Relaxed structures from a DFT study of these cases:
- HfI4 adsorbed on a full inhibitor layer of aniline (bound by aniline → C6H6N* + ½ H2; 2.0 per nm²) on bare W(110)
- HfI4 adsorbed on a full inhibitor layer of aniline (bound by aniline → C6H6N* + ½ H2; 2.0 per nm²), less one molecule per cell, on bare W(110)
- the reaction HfI4 → HfI3* + I* at a full inhibitor layer of aniline (bound by aniline → C6H6N* + ½ H2; 2.0 per nm²), less one molecule per cell, on bare W(110)

They can include metastable forms and reference structures, such as a clean host or a free molecule. Learned potentials proposed many of the starting structures, and made any amorphous part.

A slab (C18H18HfI4N3W84), relaxed in r2SCAN+rVV10 with the first 42 atoms held:
128
Lattice="12.9382 0 0 -5.9863 11.47 0 0 0 27.5" pbc="T T F"
W 3.862 0.273 6
W 11.586 0.819 6
W 6.373 1.365 6
W 1.159 1.912 6
W 8.883 2.458 6
W 3.669 3.004 6
W -1.545 3.55 6
W 6.179 4.096 6
W 0.965 4.643 6
W 8.69 5.189 6
W 3.476 5.735 6
W -1.738 6.281 6
W 5.986 6.827 6
W 0.772 7.374 6
W 8.497 7.92 6
W 3.283 8.466 6
W -1.931 9.012 6
W 5.793 9.558 6
W 0.579 10.104 6
W -4.635 10.651 6
W 3.09 11.197 6
W 0 0 8.235
W 7.724 0.546 8.235
W 2.51 1.092 8.235
W 10.235 1.639 8.235
W 5.021 2.185 8.235
W -0.193 2.731 8.235
W 7.531 3.277 8.235
W 2.317 3.823 8.235
W 10.042 4.37 8.235
W 4.828 4.916 8.235
W -0.386 5.462 8.235
W 7.338 6.008 8.235
W 2.124 6.554 8.235
W -3.09 7.101 8.235
W 4.635 7.647 8.235
W -0.579 8.193 8.235
W 7.145 8.739 8.235
W 1.931 9.285 8.235
W -3.283 9.832 8.235
W 4.441 10.378 8.235
W -0.772 10.924 8.235
W 6.376 1.34 10.448
W 8.87 2.475 10.44
W 0.943 4.63 10.45
W -1.715 6.274 10.446
W 3.854 0.261 10.5
W 11.589 0.83 10.475
W 1.173 1.907 10.502
W 3.689 3.008 10.506
W -1.563 3.546 10.476
W 6.184 4.081 10.464
W 8.692 5.216 10.457
W 3.478 5.723 10.478
W 5.964 6.816 10.487
W 0.779 7.384 10.456
W 8.48 7.947 10.451
W 3.298 8.485 10.476
W -1.954 8.994 10.48
W 5.794 9.58 10.495
W 0.573 10.086 10.476
W -4.639 10.665 10.474
W 3.098 11.203 10.48
W 7.512 3.276 12.53
W 7.686 0.534 12.595
W -0.428 5.45 12.634
W 2.145 6.578 12.573
W -3.1 7.005 12.62
W 7.156 8.722 12.597
W -0.731 10.869 12.607
W 2.553 1.051 12.706
W 10.163 1.655 12.689
W 5.032 2.139 12.687
W -0.186 2.755 12.748
W 2.236 3.922 12.709
W 10.081 4.375 12.702
W 7.373 5.972 12.652
W 4.682 7.634 12.655
W -0.515 8.152 12.663
W 1.979 9.282 12.688
W 4.479 10.383 12.694
W 0.021 0.026 12.753
W 4.964 4.89 12.81
W -3.278 9.868 12.786
N 3.746 1.827 14.393
N 9.951 3.091 14.439
N -0.536 6.876 14.389
C 3.775 3.236 14.639
C 2.628 5.423 14.571
C 4.011 6.035 14.578
C 8.679 7.157 14.551
C -1.81 7.468 14.599
C -4.391 8.641 14.588
C 10.939 2.128 14.726
C 5.492 11.164 14.75
C 10.464 0.753 14.8
C 2.525 3.962 14.819
C -2.943 6.587 14.767
C -1.934 8.913 14.835
C 0.329 1.422 14.896
C -0.606 2.528 14.902
H 9.076 2.883 14.914
H 7.835 6.567 14.941
H 4.071 7.099 14.875
C 12.866 0.05 14.966
C 5.039 3.841 14.983
H 7.579 8.989 14.977
C -3.251 9.467 14.977
H 4.129 1.256 15.144
C 5.131 5.246 15.06
H 1.87 5.979 15.132
H 0.157 7.123 15.092
H 5.212 10.182 15.141
H 1.338 1.626 15.234
H -2.795 5.613 15.22
H 9.542 0.556 15.341
H 5.861 3.211 15.304
H -1.103 9.441 15.303
H -0.396 3.399 15.516
H 5.987 5.724 15.514
H -5.397 10.831 15.47
H 1.818 3.603 15.561
H -3.383 10.343 15.6
I 2.132 9.252 15.694
I 5.175 0.337 17.536
Hf 0.621 9.553 17.898
I -0.911 7.381 18.232
I 2.307 9.846 19.945

A slab (C18H18HfI4N3W84), relaxed in r2SCAN+rVV10 with the first 42 atoms held:
128
Lattice="12.9382 0 0 -5.9863 11.47 0 0 0 27.5" pbc="T T F"
W 3.862 0.273 6
W 11.586 0.819 6
W 6.373 1.365 6
W 1.159 1.912 6
W 8.883 2.458 6
W 3.669 3.004 6
W -1.545 3.55 6
W 6.179 4.096 6
W 0.965 4.643 6
W 8.69 5.189 6
W 3.476 5.735 6
W -1.738 6.281 6
W 5.986 6.827 6
W 0.772 7.374 6
W 8.497 7.92 6
W 3.283 8.466 6
W -1.931 9.012 6
W 5.793 9.558 6
W 0.579 10.104 6
W -4.635 10.651 6
W 3.09 11.197 6
W 0 0 8.235
W 7.724 0.546 8.235
W 2.51 1.092 8.235
W 10.235 1.639 8.235
W 5.021 2.185 8.235
W -0.193 2.731 8.235
W 7.531 3.277 8.235
W 2.317 3.823 8.235
W 10.042 4.37 8.235
W 4.828 4.916 8.235
W -0.386 5.462 8.235
W 7.338 6.008 8.235
W 2.124 6.554 8.235
W -3.09 7.101 8.235
W 4.635 7.647 8.235
W -0.579 8.193 8.235
W 7.145 8.739 8.235
W 1.931 9.285 8.235
W -3.283 9.832 8.235
W 4.441 10.378 8.235
W -0.772 10.924 8.235
W 3.47 5.734 10.439
W -4.636 10.649 10.448
W 3.875 0.268 10.498
W 11.588 0.827 10.465
W 6.377 1.365 10.49
W 1.18 1.907 10.461
W 8.865 2.458 10.474
W 3.687 3.012 10.46
W -1.563 3.549 10.469
W 6.18 4.079 10.477
W 0.954 4.646 10.47
W 8.675 5.196 10.48
W -1.715 6.271 10.457
W 5.977 6.817 10.468
W 0.773 7.38 10.459
W 8.481 7.928 10.457
W 3.286 8.473 10.467
W -1.952 8.995 10.47
W 5.796 9.577 10.474
W 0.569 10.108 10.478
W 3.097 11.209 10.497
W 2.504 1.097 12.607
W -3.115 6.969 12.64
W 4.68 7.709 12.613
W -0.534 8.206 12.64
W 7.169 8.701 12.595
W 1.927 9.296 12.639
W 7.693 0.55 12.749
W 10.21 1.641 12.709
W -0.153 2.734 12.683
W 7.481 3.26 12.683
W 2.313 3.835 12.7
W 10.137 4.338 12.694
W 4.823 4.982 12.655
W -0.403 5.477 12.672
W 7.363 5.967 12.686
W 2.161 6.564 12.678
W -3.286 9.856 12.735
W 4.478 10.4 12.686
W -0.794 10.946 12.658
W -5.956 11.432 12.685
W 4.959 2.21 12.755
N 10.291 3.075 14.426
N -0.553 6.971 14.379
C 3.877 6.43 14.485
C 0.636 1.316 14.634
C 11.311 2.126 14.595
C 8.682 7.279 14.609
C -1.821 7.57 14.578
C -4.382 8.749 14.565
C 3.966 3.959 14.735
C 10.747 0.774 14.762
C -0.235 2.496 14.806
C 1.799 5.195 14.776
C 4.657 5.219 14.788
C 2.45 6.484 14.821
C -2.947 6.707 14.812
H 4.427 7.359 14.779
C -1.93 9.022 14.776
C 5.713 11.153 14.804
H 1.684 1.44 14.929
N 4.62 2.711 14.93
C 2.515 3.931 14.858
C -3.242 9.58 14.92
C -5.84 11.46 14.905
H 0.162 7.252 15.044
H 7.592 9.094 14.958
H 9.517 2.871 15.054
H 0.782 5.148 15.148
H 7.84 6.779 15.078
H 5.395 10.2 15.225
I 1.904 10.315 15.203
Hf 6.444 1.627 15.304
H 3.93 2.073 15.324
H -2.79 5.758 15.307
H -1.116 9.553 15.265
H 9.893 0.713 15.43
I 7.611 4.229 15.367
H -5.169 10.78 15.395
H 2.104 3.175 15.521
H 5.489 5.337 15.46
H 2.096 7.264 15.489
H -3.332 10.468 15.531
H -0.007 3.246 15.557
I 4.615 0.282 17.095
I 8.236 1.564 17.596

A slab (C12H12HfI4N2W84), relaxed in r2SCAN+rVV10 with the first 42 atoms held:
115
Lattice="12.9382 0 0 -5.9863 11.47 0 0 0 25" pbc="T T F"
W 3.862 0.273 6
W 11.586 0.819 6
W 6.373 1.365 6
W 1.159 1.912 6
W 8.883 2.458 6
W 3.669 3.004 6
W -1.545 3.55 6
W 6.179 4.096 6
W 0.965 4.643 6
W 8.69 5.189 6
W 3.476 5.735 6
W -1.738 6.281 6
W 5.986 6.827 6
W 0.772 7.374 6
W 8.497 7.92 6
W 3.283 8.466 6
W -1.931 9.012 6
W 5.793 9.558 6
W 0.579 10.104 6
W -4.635 10.651 6
W 3.09 11.197 6
W 0 0 8.235
W 7.724 0.546 8.235
W 2.51 1.092 8.235
W 10.235 1.639 8.235
W 5.021 2.185 8.235
W -0.193 2.731 8.235
W 7.531 3.277 8.235
W 2.317 3.823 8.235
W 10.042 4.37 8.235
W 4.828 4.916 8.235
W -0.386 5.462 8.235
W 7.338 6.008 8.235
W 2.124 6.554 8.235
W -3.09 7.101 8.235
W 4.635 7.647 8.235
W -0.579 8.193 8.235
W 7.145 8.739 8.235
W 1.931 9.285 8.235
W -3.283 9.832 8.235
W 4.441 10.378 8.235
W -0.772 10.924 8.235
W 6.378 1.352 10.435
W 8.871 2.479 10.44
W 0.932 4.636 10.449
W 0.787 7.383 10.445
W 3.859 0.271 10.498
W 11.591 0.823 10.479
W 1.166 1.901 10.501
W 3.679 3.011 10.506
W -1.571 3.542 10.478
W 6.177 4.085 10.467
W 8.693 5.204 10.457
W 3.468 5.724 10.484
W -1.722 6.28 10.464
W 5.971 6.815 10.489
W 8.492 7.934 10.47
W 3.306 8.48 10.469
W -1.946 9.003 10.471
W 5.801 9.578 10.497
W 0.583 10.098 10.456
W -4.626 10.651 10.49
W 3.097 11.202 10.471
W 7.497 3.267 12.538
W 7.686 0.539 12.593
W -0.442 5.452 12.624
W 7.342 5.946 12.643
W 2.106 6.572 12.6
W 4.642 7.625 12.635
W -0.485 8.14 12.646
W 7.191 8.7 12.63
W -0.73 10.882 12.58
W 2.547 1.07 12.694
W 10.156 1.652 12.675
W 5.039 2.151 12.676
W -0.197 2.725 12.741
W 2.192 3.919 12.709
W 10.082 4.394 12.703
W -3.116 7.112 12.659
W 1.989 9.323 12.659
W -3.212 9.844 12.739
W 4.459 10.373 12.699
W 4.931 4.882 12.829
W -5.96 11.445 12.762
N 3.763 1.877 14.363
N 9.953 3.095 14.42
C 3.742 3.284 14.61
C 2.507 5.408 14.58
C 3.867 6.07 14.595
C 10.911 2.109 14.725
C 5.414 11.133 14.736
C 10.409 0.745 14.789
C 2.458 3.949 14.816
C 0.288 1.335 14.93
C -0.621 2.462 14.89
H 9.08 2.931 14.915
H 3.881 7.13 14.901
C 4.969 3.922 15.015
I 8.095 7.256 15.037
Hf -1.803 7.75 14.987
C 6.806 11.448 14.979
H 4.103 1.308 15.136
C 5.002 5.321 15.09
H 1.712 5.935 15.115
H 5.103 10.149 15.105
H 9.473 0.56 15.308
H 1.297 1.524 15.278
I 0.975 8.79 15.274
H 5.802 3.321 15.362
H -5.485 10.707 15.427
H -0.395 3.345 15.48
H 5.834 5.832 15.547
H 1.78 3.56 15.569
I -2.722 10.324 15.705
I -1.28 5.695 16.774

A slab (C12H12HfI4N2W84), relaxed in r2SCAN+rVV10 with the first 42 atoms held:
115
Lattice="12.9382 0 0 -5.9863 11.47 0 0 0 25" pbc="T T F"
W 3.862 0.273 6
W 11.586 0.819 6
W 6.373 1.365 6
W 1.159 1.912 6
W 8.883 2.458 6
W 3.669 3.004 6
W -1.545 3.55 6
W 6.179 4.096 6
W 0.965 4.643 6
W 8.69 5.189 6
W 3.476 5.735 6
W -1.738 6.281 6
W 5.986 6.827 6
W 0.772 7.374 6
W 8.497 7.92 6
W 3.283 8.466 6
W -1.931 9.012 6
W 5.793 9.558 6
W 0.579 10.104 6
W -4.635 10.651 6
W 3.09 11.197 6
W 0 0 8.235
W 7.724 0.546 8.235
W 2.51 1.092 8.235
W 10.235 1.639 8.235
W 5.021 2.185 8.235
W -0.193 2.731 8.235
W 7.531 3.277 8.235
W 2.317 3.823 8.235
W 10.042 4.37 8.235
W 4.828 4.916 8.235
W -0.386 5.462 8.235
W 7.338 6.008 8.235
W 2.124 6.554 8.235
W -3.09 7.101 8.235
W 4.635 7.647 8.235
W -0.579 8.193 8.235
W 7.145 8.739 8.235
W 1.931 9.285 8.235
W -3.283 9.832 8.235
W 4.441 10.378 8.235
W -0.772 10.924 8.235
W 8.863 2.469 10.448
W -1.924 9.012 10.443
W 3.856 0.29 10.477
W 11.586 0.827 10.482
W 6.371 1.34 10.451
W 1.166 1.909 10.504
W 3.686 3.011 10.509
W -1.569 3.544 10.476
W 6.188 4.09 10.462
W 0.942 4.629 10.453
W 8.694 5.203 10.455
W 3.47 5.729 10.486
W -1.734 6.274 10.454
W 5.973 6.82 10.494
W 0.783 7.38 10.459
W 8.489 7.923 10.462
W 3.302 8.472 10.474
W 5.794 9.577 10.498
W 0.584 10.085 10.47
W -4.646 10.667 10.454
W 3.09 11.199 10.489
W 7.496 3.263 12.538
W 7.684 0.569 12.634
W -0.446 5.42 12.621
W 2.114 6.595 12.593
W -3.085 7.14 12.625
W 7.18 8.698 12.639
W -3.276 9.88 12.589
W 2.551 1.068 12.721
W 10.167 1.644 12.688
W 5.021 2.159 12.668
W 2.243 3.921 12.712
W 10.076 4.385 12.688
W 7.394 5.984 12.661
W 4.67 7.627 12.659
W -0.55 8.124 12.662
W 1.956 9.29 12.657
W 4.481 10.38 12.699
W -0.755 10.814 12.671
W -0.184 2.728 12.753
W 4.978 4.902 12.799
W -5.95 11.459 12.755
N 3.773 1.822 14.383
N 10.011 3.111 14.423
C 3.805 3.227 14.632
C 2.694 5.417 14.555
C 4.071 6.028 14.574
C 11.001 2.137 14.691
C 5.496 11.154 14.746
C 10.495 0.769 14.787
C 2.563 3.965 14.816
C 0.364 1.363 14.934
C -0.538 2.501 14.904
H 9.156 2.923 14.94
H 4.115 7.094 14.877
Hf -2.066 9.17 14.885
C 12.871 0.005 14.986
C 5.074 3.828 14.967
C 5.183 5.23 15.05
H 1.945 6.008 15.09
I 8.314 7.402 15.116
H 5.186 10.174 15.121
I 0.934 10.681 15.064
H 4.084 1.225 15.15
H 1.377 1.541 15.278
H 5.894 3.191 15.286
I -0.531 6.779 15.323
H 9.586 0.61 15.359
H -5.383 10.739 15.409
H -0.317 3.365 15.523
H 6.053 5.693 15.488
H 1.856 3.615 15.563
I -2.772 10.713 17.103

A slab (C12H12HfI4N2W84), relaxed in r2SCAN+rVV10 with the first 42 atoms held:
115
Lattice="12.9382 0 0 -5.9863 11.47 0 0 0 25" pbc="T T F"
W 3.862 0.273 6
W 11.586 0.819 6
W 6.373 1.365 6
W 1.159 1.912 6
W 8.883 2.458 6
W 3.669 3.004 6
W -1.545 3.55 6
W 6.179 4.096 6
W 0.965 4.643 6
W 8.69 5.189 6
W 3.476 5.735 6
W -1.738 6.281 6
W 5.986 6.827 6
W 0.772 7.374 6
W 8.497 7.92 6
W 3.283 8.466 6
W -1.931 9.012 6
W 5.793 9.558 6
W 0.579 10.104 6
W -4.635 10.651 6
W 3.09 11.197 6
W 0 0 8.235
W 7.724 0.546 8.235
W 2.51 1.092 8.235
W 10.235 1.639 8.235
W 5.021 2.185 8.235
W -0.193 2.731 8.235
W 7.531 3.277 8.235
W 2.317 3.823 8.235
W 10.042 4.37 8.235
W 4.828 4.916 8.235
W -0.386 5.462 8.235
W 7.338 6.008 8.235
W 2.124 6.554 8.235
W -3.09 7.101 8.235
W 4.635 7.647 8.235
W -0.579 8.193 8.235
W 7.145 8.739 8.235
W 1.931 9.285 8.235
W -3.283 9.832 8.235
W 4.441 10.378 8.235
W -0.772 10.924 8.235
W 6.389 1.342 10.428
W 8.873 2.476 10.439
W 0.778 7.38 10.446
W 3.856 0.279 10.508
W 11.594 0.826 10.483
W 1.166 1.898 10.508
W 3.687 2.997 10.486
W -1.569 3.547 10.476
W 6.178 4.079 10.457
W 0.933 4.643 10.459
W 8.691 5.203 10.459
W 3.464 5.727 10.454
W -1.721 6.289 10.474
W 5.973 6.817 10.483
W 8.491 7.937 10.472
W 3.301 8.46 10.462
W -1.941 9.014 10.48
W 5.801 9.578 10.493
W 0.583 10.098 10.458
W -4.627 10.659 10.502
W 3.103 11.204 10.462
W 7.711 0.563 12.6
W 7.481 3.268 12.553
W -0.418 5.463 12.638
W 7.327 5.934 12.615
W 4.662 7.611 12.645
W 7.176 8.703 12.643
W 1.998 9.32 12.603
W -0.705 10.889 12.621
W 2.584 1.098 12.738
W 10.147 1.658 12.675
W 5.061 2.153 12.673
W 2.201 3.868 12.671
W 10.082 4.407 12.688
W 4.806 4.91 12.729
W 2.129 6.557 12.668
W -3.119 7.116 12.674
W -0.527 8.153 12.667
W -3.253 9.866 12.731
W 4.456 10.358 12.672
W -0.225 2.711 12.756
W 6.953 11.466 12.771
N 3.933 2.261 14.415
N 9.908 3.16 14.42
C 3.636 3.676 14.573
C 10.839 2.156 14.744
C 5.287 11.178 14.728
C 10.309 0.809 14.809
C 2.223 3.952 14.821
C 1.808 5.343 14.794
C 4.178 6.082 14.757
C 2.749 6.421 14.849
C 0.195 1.33 14.941
C -0.684 2.489 14.906
H 9.025 3.015 14.906
C 4.634 4.7 14.886
I 7.959 7.213 15.043
Hf -1.983 7.973 15.014
C 6.679 11.453 14.983
I 0.56 9.54 15.057
H 4.952 10.188 15.066
H 0.809 5.542 15.177
H 4.859 6.835 15.164
H 9.362 0.636 15.312
H 1.202 1.481 15.311
H 4.138 1.752 15.273
H 5.55 4.456 15.408
H 2.476 7.306 15.413
H 7.294 10.694 15.443
H -0.453 3.348 15.531
H 1.682 3.268 15.46
I -3.022 10.506 15.702
I -1.456 6.044 16.935

A slab (C12H12HfI4N2W84), relaxed in r2SCAN+rVV10 with the first 42 atoms held:
115
Lattice="12.9382 0 0 -5.9863 11.47 0 0 0 25" pbc="T T F"
W 3.862 0.273 6
W 11.586 0.819 6
W 6.373 1.365 6
W 1.159 1.912 6
W 8.883 2.458 6
W 3.669 3.004 6
W -1.545 3.55 6
W 6.179 4.096 6
W 0.965 4.643 6
W 8.69 5.189 6
W 3.476 5.735 6
W -1.738 6.281 6
W 5.986 6.827 6
W 0.772 7.374 6
W 8.497 7.92 6
W 3.283 8.466 6
W -1.931 9.012 6
W 5.793 9.558 6
W 0.579 10.104 6
W -4.635 10.651 6
W 3.09 11.197 6
W 0 0 8.235
W 7.724 0.546 8.235
W 2.51 1.092 8.235
W 10.235 1.639 8.235
W 5.021 2.185 8.235
W -0.193 2.731 8.235
W 7.531 3.277 8.235
W 2.317 3.823 8.235
W 10.042 4.37 8.235
W 4.828 4.916 8.235
W -0.386 5.462 8.235
W 7.338 6.008 8.235
W 2.124 6.554 8.235
W -3.09 7.101 8.235
W 4.635 7.647 8.235
W -0.579 8.193 8.235
W 7.145 8.739 8.235
W 1.931 9.285 8.235
W -3.283 9.832 8.235
W 4.441 10.378 8.235
W -0.772 10.924 8.235
W 6.381 1.348 10.446
W 8.869 2.472 10.446
W 0.94 4.626 10.438
W 0.787 7.385 10.444
W 3.849 0.29 10.46
W 11.587 0.822 10.479
W 1.162 1.906 10.501
W 3.686 3.014 10.503
W -1.572 3.539 10.47
W 6.187 4.089 10.467
W 8.697 5.209 10.471
W 3.472 5.727 10.479
W -1.743 6.275 10.456
W 5.973 6.821 10.494
W 8.499 7.919 10.479
W 3.297 8.48 10.485
W -1.948 9.014 10.473
W 5.795 9.578 10.482
W 0.593 10.078 10.452
W -4.624 10.652 10.48
W 3.088 11.196 10.491
W 7.497 3.264 12.544
W 7.646 0.538 12.624
W -0.436 5.409 12.578
W 2.105 6.586 12.581
W 4.657 7.629 12.633
W -0.53 8.174 12.638
W 7.181 8.719 12.608
W -0.768 10.915 12.592
W 2.55 1.073 12.697
W 10.158 1.639 12.688
W 5.018 2.167 12.694
W -0.193 2.725 12.742
W 2.226 3.928 12.705
W 10.073 4.357 12.697
W 7.372 5.953 12.662
W -3.056 7.084 12.711
W 1.957 9.279 12.744
W -3.215 9.878 12.661
W 4.488 10.384 12.691
W 4.959 4.899 12.813
W -5.939 11.449 12.759
N 3.721 1.865 14.375
N 10.002 3.087 14.437
C 3.736 3.268 14.635
C 2.598 5.447 14.563
C 3.98 6.059 14.575
C 10.995 2.117 14.7
C 10.51 0.745 14.788
C 2.488 3.993 14.82
C 5.528 11.143 14.751
C 0.377 1.377 14.914
C -0.548 2.496 14.894
H 9.145 2.899 14.949
H 4.028 7.12 14.88
C 12.902 0.012 14.981
C 5 3.869 14.984
I 8.109 7.489 14.97
Hf -0.379 9.685 14.964
H 4.038 1.262 15.134
C 5.093 5.271 15.063
H 1.828 6.028 15.084
I -1.032 6.762 15.105
H 5.241 10.164 15.138
H 1.386 1.573 15.254
H 5.815 3.238 15.321
H 9.599 0.568 15.352
H -5.348 10.76 15.421
H -0.333 3.371 15.499
H 1.77 3.631 15.549
H 5.954 5.746 15.506
I 2.301 9.494 15.696
I -2.388 10.445 16.738
